Relaxed surfaces of AgPt2 (P-3m1)

Miller indices refer to the conventional cell with roughly a = 2.8 Å, c = 6.9 Å. A slab's termination, or an adsorbate's site, needn't be the most stable one. Unless it was free, the lattice is the bulk crystal's, which may come from another functional.

A (0001) slab (2 Ag and 4 Pt atoms), relaxed in r2SCAN+rVV10:
6
Lattice="2.7592 0 0 -1.3796 2.3895 0 0 0 26.1984" pbc="T T F"
Pt 1.38 0.797 7.201
Ag 0 0 9.562
Pt 0 1.593 11.932
Pt 1.38 0.797 14.266
Ag 0 0 16.636
Pt 0 1.593 18.997

A (01-11) slab (7 Ag and 14 Pt atoms), relaxed in r2SCAN+rVV10:
21
Lattice="2.7592 0 0 -1.3796 7.4658 0 0 0 27.9862" pbc="T T F"
Ag 0 0.16 6.943
Pt 1.38 2.747 7.241
Pt 0 5.107 7.281
Ag 1.38 0.825 9.332
Pt 0 3.323 9.546
Pt 1.38 5.851 9.488
Ag 0 1.514 11.693
Pt 0 6.521 11.715
Pt 1.38 4.028 11.762
Ag 1.38 2.294 13.993
Pt 0 4.796 14.005
Pt 1.38 7.259 13.981
Pt 1.38 0.56 16.224
Ag 0 3.075 16.293
Pt 1.38 5.533 16.271
Pt 0 1.266 18.44
Pt 0 6.204 18.498
Ag 1.38 3.763 18.654
Pt 1.38 1.842 20.746
Pt 1.38 6.947 20.705
Ag 0 4.429 21.043

A (01-12) slab (16 Ag and 32 Pt atoms), relaxed in r2SCAN+rVV10:
48
Lattice="2.7592 0 0 0 17.0726 0 0 0 30.2396" pbc="T T F"
Ag 0 16.797 7.02
Pt 1.38 14.622 8.03
Pt 1.38 6.147 8.114
Pt 0 3.883 8.54
Pt 0 12.392 8.534
Ag 1.38 1.443 8.827
Ag 1.38 9.936 8.8
Pt 0 7.699 9.8
Pt 0 16.181 9.82
Pt 1.38 5.139 10.622
Pt 1.38 13.653 10.612
Ag 0 11.146 11.037
Ag 0 2.638 11.06
Pt 1.38 0.314 11.781
Pt 1.38 8.835 11.803
Pt 0 6.444 12.52
Pt 0 14.98 12.5
Ag 1.38 3.975 13.132
Ag 1.38 12.497 13.116
Pt 0 1.582 13.788
Pt 0 10.125 13.792
Pt 1.38 7.765 14.475
Pt 1.38 16.297 14.471
Ag 0 5.353 15.135
Ag 0 13.885 15.104
Pt 1.38 2.941 15.769
Pt 1.38 11.474 15.764
Pt 0 9.113 16.448
Pt 0 0.584 16.452
Ag 1.38 6.742 17.123
Ag 1.38 15.264 17.108
Pt 0 4.259 17.74
Pt 0 12.795 17.72
Pt 1.38 10.404 18.437
Pt 1.38 1.852 18.459
Ag 0 8.092 19.203
Ag 0 16.601 19.18
Pt 1.38 5.586 19.628
Pt 1.38 14.099 19.618
Pt 0 3.058 20.419
Pt 0 11.54 20.44
Ag 1.38 0.722 21.413
Ag 1.38 9.303 21.439
Pt 0 6.846 21.706
Pt 0 15.356 21.699
Pt 1.38 13.092 22.125
Pt 1.38 4.616 22.209
Ag 0 2.441 23.219

A (01-14) slab (10 Ag and 20 Pt atoms), relaxed in r2SCAN+rVV10:
30
Lattice="2.7592 0 0 0 11.8906 0 0 0 30.0435" pbc="T T F"
Pt 1.38 2.127 7.43
Ag 0 11.77 8.482
Pt 0 4 8.744
Pt 1.38 5.899 9.994
Ag 1.38 1.812 10.109
Pt 1.38 9.933 10.088
Pt 0 7.876 11.233
Ag 0 3.81 11.498
Pt 0 11.761 11.56
Ag 1.38 5.828 12.8
Pt 1.38 9.708 12.894
Pt 1.38 1.77 12.958
Pt 0 3.742 14.295
Ag 0 7.708 14.256
Pt 0 11.599 14.381
Pt 1.38 1.654 15.749
Pt 1.38 5.688 15.662
Ag 1.38 9.579 15.787
Pt 0 3.626 17.086
Pt 0 7.579 17.149
Ag 0 11.459 17.243
Ag 1.38 1.586 18.546
Pt 1.38 5.526 18.484
Pt 1.38 9.411 18.81
Ag 0 3.584 19.934
Pt 0 7.354 19.955
Pt 0 11.388 20.049
Pt 1.38 1.397 21.3
Ag 1.38 5.517 21.562
Pt 0 3.269 22.613
